Relaxed structures: amorphous Nb62Ti20W11Si7 oxide

A learned potential made each cell by melting and quenching, and DFT then relaxed it at 0 K.

A cell of the glass, with its volume free (Nb18O70Si2Ti6W3), relaxed in r2SCAN+rVV10:
99
Lattice="11.8173 0 0 0 11.8173 0 0 0 11.8173" pbc="T T T"
O 9.62 1.494 0.131
O 2.348 6.457 0.099
O 0.567 8.611 0.082
O 3.412 8.863 0.054
Ti 0.39 6.544 0.467
O 1.721 11.348 0.481
Ti 0.021 10.127 0.616
Si 0.699 3.21 0.678
O 7.604 9.219 0.729
Nb 7.429 4.812 0.816
O 2.212 2.716 0.917
O 0.466 4.769 0.905
O 7.825 6.594 1.001
O 7.43 2.569 1.124
Ti 5.934 1.518 1.234
O 4.64 6.808 1.214
O 10.595 6.888 1.443
Ti 2.98 7.71 1.447
O 10.183 9.679 1.395
O 3.757 4.535 1.523
Nb 9.184 8.018 1.527
O 3.926 11.663 1.477
O 9.199 4.271 1.553
O 11.524 2.35 1.659
Nb 9.527 2.503 1.903
O 6.671 0.036 2.011
O 1.227 7.249 2.157
O 6.342 4.725 2.308
Nb 2.42 11.277 2.447
O 4.797 2.178 2.488
O 0.399 10.824 2.496
O 2.591 9.329 2.633
Nb 3.147 3.039 2.711
O 8.952 0.919 2.803
Ti 4.841 5.745 2.76
O 1.898 1.371 2.978
O 8.649 7.913 3.317
O 3.325 6.888 3.409
W 7.695 11.518 3.51
O 1.552 3.894 3.556
O 10.299 3.053 3.663
O 6.935 9.842 3.657
O 6.091 6.733 3.81
Ti 1.494 7.97 3.84
Nb 0.233 2.441 3.91
O 11.672 8.826 3.921
O 4.039 4.473 3.971
O 11.352 0.63 4.069
W 11.197 10.62 4.148
O 9.382 10.603 4.262
O 2.883 11.284 4.372
Nb 7.063 8.091 4.456
O 7.011 0.575 4.792
O 1.113 6.471 4.81
O 3.376 2.221 4.928
Nb 2.699 5.503 5.009
O 5.451 8.733 5.452
O 2.383 8.805 5.547
O 0.6 2.492 5.702
O 0.229 10.599 5.741
Nb 2.32 10.772 6.013
O 7.881 7.671 6.102
O 3.703 6.587 6.166
O 2.268 4.329 6.333
Nb 2.504 2.381 6.454
Nb 4.128 8.382 6.689
O 1.984 0.571 6.947
O 3.866 10.353 6.915
O 5.796 7.781 7.779
O 3.718 2.615 7.99
W 7.615 7.755 7.99
O 9.138 6.607 8.141
O 8.146 9.364 8.403
O 1.335 3.117 8.523
O 3.329 8.448 8.539
O 10.287 1.475 9.047
O 10.455 4.497 8.977
Nb 11.386 3.032 9.229
Si 2.811 2.89 9.298
O 7.466 7.256 9.824
Nb 9.487 6.251 10.024
O 2.577 1.564 10.196
O 3.214 4.148 10.231
Nb 4.184 8.72 10.181
O 3.689 10.778 10.165
O 5.949 9.344 10.271
O 4.505 6.835 10.382
Nb 9.814 0.364 10.548
O 8.367 11.027 10.473
O 11.256 6.316 10.687
O 8.559 4.932 10.831
Nb 7.782 9.174 10.762
O 11.209 11.095 10.899
O 0.126 2.891 10.978
O 9.371 8.05 11.034
Nb 3.331 0.256 11.337
O 5.02 1.229 11.499
O 5.796 4.662 11.504
Nb 4.055 5.361 11.47

A cell of the glass, with its volume free (Nb18O70Si2Ti6W3), relaxed in r2SCAN+rVV10:
99
Lattice="11.5982 0 0 0 11.5982 0 0 0 11.5982" pbc="T T T"
O 3.881 4.35 0.191
O 8.926 6.143 0.266
W 6.15 3.711 0.481
Nb 0.745 5.87 0.603
O 9.161 8.648 0.698
O 7.78 3.41 0.844
O 1.469 4.137 1.06
O 3.15 1.446 1.19
O 6.109 5.518 1.232
Nb 3.081 3.282 1.641
Nb 2.812 11.197 1.613
O 5.2 2.93 1.797
W 9.443 7.268 1.757
O 10.826 5.728 1.998
O 2.474 9.268 2.094
O 4.676 10.886 2.126
O 0.99 0.154 2.237
O 1.536 6.75 2.151
O 6.077 8.583 2.529
Ti 6.104 6.586 2.659
O 8.025 6.98 2.781
O 4.271 6.817 2.97
O 10.626 7.97 2.985
O 7.325 11.033 2.988
O 1.944 2.456 3.22
O 3.471 4.364 3.197
Nb 2.797 7.9 3.238
W 5.903 10.189 3.356
O 2.788 11.348 3.696
Nb 0.091 6.418 3.79
Nb 1.238 0.839 3.982
O 0.981 4.852 4.102
O 6.453 5.449 4.115
O 3.828 9.05 4.537
O 1.429 7.555 4.557
Nb 2.562 3.779 4.744
O 5.083 11.54 4.766
O 11.383 0.004 4.966
O 6.387 9.277 5.059
O 3.967 2.605 5.214
O 10.398 6.175 5.167
O 0.926 2.641 5.429
O 6.649 3.182 5.54
Ti 3.294 10.658 5.461
Nb 5.565 1.528 5.792
O 2.125 0.467 5.853
Nb 6.695 5.153 5.923
O 7.382 0.96 6.106
O 5.295 6.614 6.082
O 2.828 4.991 6.22
O 1.738 9.72 6.29
O 7.816 6.716 6.425
Nb 5.29 8.604 6.376
O 8.491 4.446 6.522
O 9.967 2.147 6.738
Ti 8.17 2.482 6.736
Nb 0.366 11.121 6.719
Ti 11.588 2.834 6.944
Nb 9.564 6.212 6.879
O 4.346 10.182 6.878
O 3.402 7.678 7.012
O 10.106 8.042 7.055
O 10.1 10.692 7.158
O 11.133 4.693 7.347
Ti 4.01 5.859 7.34
O 5.442 4.561 7.448
O 5.138 1.596 7.543
O 0.576 1.048 7.834
Ti 1.913 8.477 7.81
O 6.287 8.635 7.928
Si 10.323 9.324 8.029
O 0.919 6.986 8.115
O 1.399 3.321 8.191
O 0.349 9.631 8.216
O 7.404 2.668 8.363
Nb 0.947 5.164 8.686
O 2.923 5.369 8.933
O 9.539 6.266 8.914
O 4.913 6.739 8.978
O 3.005 11.527 8.993
Nb 2.189 1.675 9.122
Nb 5.64 3.002 9.076
O 3.755 2.765 9.305
O 2.776 8.922 9.342
O 9.705 9.032 9.472
Nb 5.81 8.266 9.797
Si 3.421 10.29 9.951
O 5.03 9.998 10.066
O 5.786 4.649 10.245
O 0.321 4.933 10.338
O 7.473 7.863 10.348
Nb 9.423 7.342 10.438
O 1.432 1.744 10.644
Nb 4.018 5.905 10.622
O 5.979 2.259 10.748
O 2.343 6.444 11.279
O 11.178 7.197 11.35
O 4.844 7.427 11.317
O 2.84 10.61 11.424

A cell of the glass, with its volume free (Nb18O70Si2Ti6W3), relaxed in r2SCAN+rVV10:
99
Lattice="11.5155 0 0 0 11.5155 0 0 0 11.5155" pbc="T T T"
Nb 9.077 6.352 0.036
O 7.393 7.569 0.072
O 3.747 0.014 0.157
O 10.997 6.573 0.333
O 2.822 9.061 0.681
O 2.916 5.524 0.765
O 1.219 0.503 0.894
O 4.547 3.294 0.97
O 1.714 3.433 1.023
O 5.749 9.412 0.995
O 6.273 0.745 1.058
Nb 0.306 2.146 1.057
O 5.435 6.245 1.198
Nb 7.631 9.112 1.344
Si 2.743 0.267 1.391
O 9.932 2.115 1.4
O 9.27 7.902 1.52
Ti 8.924 3.608 1.666
O 8.455 5.536 1.847
O 7.193 3.095 2.009
O 0.415 8.903 2.005
Nb 5.595 2.183 2.09
Nb 11.286 7.15 2.078
O 3.335 1.493 2.323
Ti 1.991 5.057 2.346
O 0.136 5.045 2.399
Ti 2.233 8.819 2.528
O 1.677 6.91 2.592
O 2.816 10.717 2.616
O 6.915 7.786 2.828
O 3.971 8.086 2.817
O 8.235 10.135 2.868
O 0.346 2.311 3.012
Nb 5.083 6.66 3.011
Ti 8.236 6.597 3.324
O 9.594 3.794 3.4
O 3.803 5.258 3.453
O 10.224 6.84 3.632
O 6.59 5.41 3.691
O 5.367 1.525 3.761
O 1.727 4.228 4.095
Nb 3.407 0.642 4.168
Nb 11.275 3.711 4.15
O 1.859 9.038 4.358
Ti 8.82 10.074 4.6
O 10.718 10.173 4.587
O 4.423 10.671 4.779
O 1.8 0.098 4.908
O 8.473 5.795 5.049
O 5.307 7.526 4.978
O 8.951 8.267 4.989
O 3.284 2.305 5.106
Ti 3.29 4.09 5.153
O 7.626 3.076 5.362
W 6.918 4.629 5.447
O 11.096 5.344 5.482
O 7.059 9.847 5.547
O 8.882 0.231 5.569
O 10.95 2.551 5.618
O 5.096 4.328 5.569
Nb 5.369 9.251 5.607
Nb 0.825 9.99 5.561
W 10.165 6.915 5.705
O 11.426 8.134 6.046
Nb 10.133 1.122 6.566
O 2.378 4.479 6.743
O 11.38 11.388 6.849
O 2.049 9.86 7.118
O 7.097 5.176 7.164
O 9.299 6.775 7.28
O 4.631 9.386 7.348
O 3.779 0.365 7.909
Si 3.366 10.261 7.927
O 0.475 6.232 8.134
W 1.194 4.682 8.161
O 9.527 1.543 8.299
O 11.425 3.46 8.336
Nb 8.093 6.002 8.653
O 8.965 4.248 8.839
O 6.576 6.991 9.005
O 3.291 10.175 9.564
Nb 9.755 2.833 9.711
O 2.1 4.624 9.713
Nb 4.176 0.764 9.757
O 5.811 1.647 9.849
O 9.333 6.96 9.812
O 5.676 10.775 10.201
O 3.15 2.208 10.283
O 4.753 4.909 10.289
O 4.619 7.804 10.431
O 8.398 1.763 10.607
O 7.478 5.318 10.567
O 11.316 2.419 10.726
Nb 5.869 6.366 10.817
Nb 7.063 0.436 10.925
Nb 3.321 4.064 11.206
Nb 4.31 9.433 11.213
O 9.542 4.308 11.493
O 8.082 10.442 11.507

A cell of the glass, with its volume free (Nb18O71Si2Ti5W4), relaxed in r2SCAN+rVV10:
100
Lattice="11.6152 0 0 0 11.6152 0 0 0 11.6152" pbc="T T T"
O 4.066 0.284 0.311
O 0.611 4.18 0.375
Nb 2.914 10.334 0.372
O 7.947 1.04 0.694
O 10.035 11.052 0.685
O 7.16 5.126 0.814
O 6.116 8.451 0.844
O 2.629 2.65 1.121
O 3.603 8.99 1.385
Si 1.286 3.455 1.612
Nb 3.507 1.196 1.891
O 2.355 11.365 2.027
O 6.357 10.89 2.111
O 0.326 2.35 2.334
W 7.125 0.804 2.364
O 7.384 2.884 2.43
O 5.308 1.618 2.45
Nb 5.14 8.068 2.494
Nb 6.831 4.644 2.611
O 1.827 4.524 2.717
O 6.205 6.643 2.72
O 3.671 6.817 2.787
O 4.911 4.245 2.921
O 11.13 10.328 3.095
O 8.598 0.323 3.344
Nb 3.287 5.223 3.66
O 8.224 5.241 3.758
O 3.365 1.747 3.915
Nb 11.373 1.996 4.117
O 9.831 3.075 4.243
O 5.508 8.884 4.157
O 6.576 0.991 4.427
Ti 5.237 2.554 4.441
O 0.932 0.436 4.675
O 6.639 3.686 4.823
O 10.78 8.158 4.764
Nb 11.015 10.38 4.784
O 0.958 2.938 5.013
O 10.234 0.632 5.196
O 3.983 3.999 5.158
Nb 8.521 4.028 5.246
O 2.548 5.947 5.216
O 5.206 6.45 5.318
Nb 8.231 0.464 5.378
Ti 2.334 1.394 5.434
O 10.183 5.355 5.414
O 3.412 8.677 5.442
O 9.101 10.095 5.462
O 0.927 9.688 5.788
W 10.58 6.96 6.041
W 5.221 8.177 5.96
O 8.336 2.147 6.061
O 3.124 11.506 6.112
O 4.971 1.95 6.223
O 6.881 8.578 6.421
Nb 3.879 5.38 6.62
Nb 2.533 9.815 6.645
O 9.233 7.57 7.03
O 2.198 2.23 7.107
O 8.324 4.581 7.063
O 0.415 6.818 7.091
O 7.693 11.259 7.121
Ti 8.685 9.453 7.244
O 5.132 4.301 7.475
O 4.518 7 7.491
O 4.589 9.403 7.532
O 2.457 5.031 7.916
Nb 5.266 2.437 8.007
O 2.296 8.369 8.01
O 10.245 9.892 8.034
O 1.412 10.809 8.236
Ti 2.199 3.237 8.531
O 7.048 2.806 8.579
Si 8.186 3.989 8.577
O 5.455 0.576 8.65
O 7.623 9.422 8.864
Nb 1.161 6.888 8.961
Nb 3.991 8.261 9.111
Nb 7.019 11.305 9.059
O 3.837 2.759 9.209
O 9.624 3.485 9.157
Nb 0.151 10.268 9.376
O 7.666 5.184 9.547
O 0.182 5.435 9.549
O 0.782 2.833 9.563
O 0.134 8.264 9.612
O 8.377 0.716 9.756
O 5.686 7.618 9.817
O 10.825 0.169 9.93
O 2.802 6.947 9.937
O 3.824 9.66 10.291
Nb 11.041 3.864 10.474
Nb 6.85 8.686 10.792
O 6.582 10.589 10.768
O 8.389 7.666 11.033
O 1.282 10.25 11.044
Ti 8.235 5.807 11.139
W 9.556 0.727 11.286
O 9.814 5.095 11.372
O 10.415 2.273 11.605

A cell of the glass, with its volume free (Nb18O70Si2Ti6W3), relaxed in r2SCAN+rVV10:
99
Lattice="11.3613 0 0 0 11.3613 0 0 0 11.3613" pbc="T T T"
Ti 10.554 1.282 0.087
O 9.14 2.447 0.335
O 8.352 5.291 0.264
W 2.702 10.024 0.263
O 3.693 8.405 0.444
O 0.928 1.69 0.699
Ti 4.306 4.211 0.747
O 7.762 10.217 0.768
O 6.393 6.919 1.009
O 4.263 10.818 1.103
O 6.083 4.252 1.261
Si 7.132 5.479 1.342
O 10.623 6.233 1.389
O 10.526 0.106 1.54
O 3.218 2.679 1.621
O 1.638 10.34 1.653
O 3.72 5.128 2.347
O 8.575 7.966 2.347
W 7.714 9.518 2.376
Nb 0.561 0.402 2.739
O 7.879 5.543 2.785
Nb 9.675 6.301 3.013
O 5.976 9.527 2.976
Nb 4.501 11.107 2.954
Si 2.657 2.396 3.101
O 2.739 0.748 3.219
O 0.997 2.369 3.242
O 5.626 0.982 3.343
O 10.492 4.553 3.448
O 8.692 10.509 3.46
O 10.235 1.384 4.004
O 4.158 7.094 4.016
O 10.57 7.529 4.055
O 0.211 10.656 4.105
O 3.347 3.297 4.221
Nb 4.019 5.158 4.157
O 3.754 9.925 4.317
Nb 10.846 3.137 4.548
O 5.818 4.919 4.637
O 6.618 7.62 4.781
Nb 4.816 8.568 4.991
O 8.932 6.018 5.063
Nb 9.762 11.151 5.184
O 0.972 3.501 5.601
Nb 7.033 6.053 5.624
O 8.057 0.254 5.726
O 2.985 5.524 5.848
O 9.82 9.342 5.815
O 5.95 9.975 5.947
O 9.655 3.394 5.976
O 0.186 6.273 6.043
Nb 9.982 7.455 5.999
O 3.929 8.061 6.511
Ti 1.286 5.01 6.604
O 5.716 1.414 6.731
O 10.515 0.516 6.76
O 5.74 6.339 7.021
O 8.238 7.284 6.977
W 6.585 11.327 6.972
O 7.591 4.564 7.139
Nb 3.747 6.542 7.744
Nb 9.486 3.943 7.839
O 11.324 4.26 7.911
O 10.432 7.57 7.912
O 1.849 7.803 8.071
O 8.085 0.127 8.234
O 2.23 5.329 8.245
O 4.643 4.833 8.482
Nb 10.143 0.122 8.65
O 5.83 10.689 8.579
Nb 6.447 5.042 8.674
O 9.184 2.394 8.768
O 10.974 9.883 8.799
Ti 8.606 7.481 8.872
O 9.109 5.434 9.03
O 4.258 7.49 9.196
Nb 0.514 8.071 9.197
O 8.221 9.172 9.182
O 1.878 2.731 9.335
O 6.841 6.704 9.547
O 11.311 1.065 9.721
O 6.995 3.605 9.731
Ti 1.291 4.489 9.775
Nb 7.133 10.556 10.023
O 0.604 6.358 10.09
O 9.094 0.264 10.396
Ti 7.976 2.135 10.354
O 9.797 7.543 10.363
O 2.737 0.151 10.579
O 10.969 4.115 10.586
O 1.496 9.119 10.567
O 6.661 0.952 10.657
O 5.995 9.178 10.658
Nb 2.578 2.156 10.935
O 4.33 2.743 10.852
O 4.527 5.681 11.036
Nb 10.081 5.729 10.975
Nb 5.16 7.482 10.993
O 2.255 4.256 11.248

A cell of the glass, with its volume free (Nb18O70Si2Ti6W3), relaxed in r2SCAN+rVV10:
99
Lattice="11.0757 0 0 0 11.0757 0 0 0 11.0757" pbc="T T T"
O 5.487 1.277 0.014
Nb 4.979 8.06 0.209
O 9.893 4.524 0.278
O 6.573 4.488 0.404
Ti 0.655 1.121 0.491
O 4.275 4.06 0.929
O 7.863 10.998 0.909
O 1.944 2.299 1.194
O 0.24 10.588 1.295
Nb 9.553 9.972 1.351
Nb 2.18 4.171 1.534
O 5.041 9.735 1.482
O 10.403 2.039 1.608
O 5.757 7.136 1.707
Nb 5.919 3.69 2.166
O 7.789 3.342 2.263
O 0.545 4.283 2.311
O 2.68 6.019 2.299
O 9.591 8.426 2.308
Nb 9.767 3.571 2.401
O 5.122 2.207 2.843
O 9.495 5.624 2.76
O 2.955 8.734 2.776
O 8.999 10.916 2.995
Si 6.073 6.736 3.246
Nb 4.697 9.6 3.236
O 3.006 3.649 3.422
O 5.75 5.13 3.384
Nb 2.317 7.223 3.635
O 7.553 7.069 3.744
O 0.504 7.358 3.745
Nb 9.498 7.084 3.765
O 3.84 0.013 3.858
Ti 3.467 1.843 3.9
O 6.545 10.058 3.918
O 5.021 7.713 4.053
O 9.911 3.339 4.214
O 1.631 1.672 4.501
W 8.19 10.582 4.577
O 7.433 1.559 4.715
O 8.935 9.005 4.887
O 1.014 4.65 5.082
O 3.334 5.997 5.052
O 9.782 0.545 5.225
Ti 2.73 4.273 5.211
O 2.824 8.377 5.434
O 4.004 2.425 5.469
O 9.795 6.227 5.53
O 1.127 10.302 5.56
Nb 0.381 0.971 5.727
Ti 10.438 4.29 5.799
O 6.025 6.214 6.249
O 8.323 3.935 6.309
Nb 4.441 7.355 6.263
Si 1.688 9.058 6.378
O 5.079 9.219 6.402
O 7.543 10.864 6.431
Nb 7.318 2.027 6.452
O 10.922 2.699 6.608
O 0.606 7.889 6.574
O 5.951 3.482 6.875
O 3.017 3.917 7.049
O 5.645 1.18 7.214
Nb 7.145 5.11 7.259
W 4.181 2.548 7.539
O 10.979 5.1 7.517
Nb 10.341 6.948 7.451
Nb 6.158 10.17 7.617
O 0.291 0.559 7.687
O 8.663 1.741 7.758
O 8.42 6.42 7.796
O 3.771 7.011 7.802
O 2.206 9.487 7.852
O 3.134 1.202 7.982
O 6.961 8.578 8.12
O 9.635 8.535 8.28
Nb 10.413 1.9 8.558
O 4.777 10.465 8.929
O 9.337 4.012 9.029
O 6.622 4.827 9.048
O 0.708 3.101 9.164
O 4.488 3.286 9.17
O 7.269 11.041 9.183
O 11.006 6.644 9.322
Nb 2.975 10.317 9.342
Nb 8.252 8.038 9.508
Nb 0.037 4.809 9.744
O 10.368 1.062 10.242
O 1.963 0.361 10.382
Ti 8.26 4.486 10.438
Ti 5.08 4.652 10.389
O 4.596 6.38 10.434
O 8.259 6.415 10.384
O 7.932 2.52 10.522
O 6.486 8.579 10.51
O 3.37 8.93 10.554
W 7.13 0.929 10.69
O 9.167 9.112 10.78
O 1.57 4.863 10.919
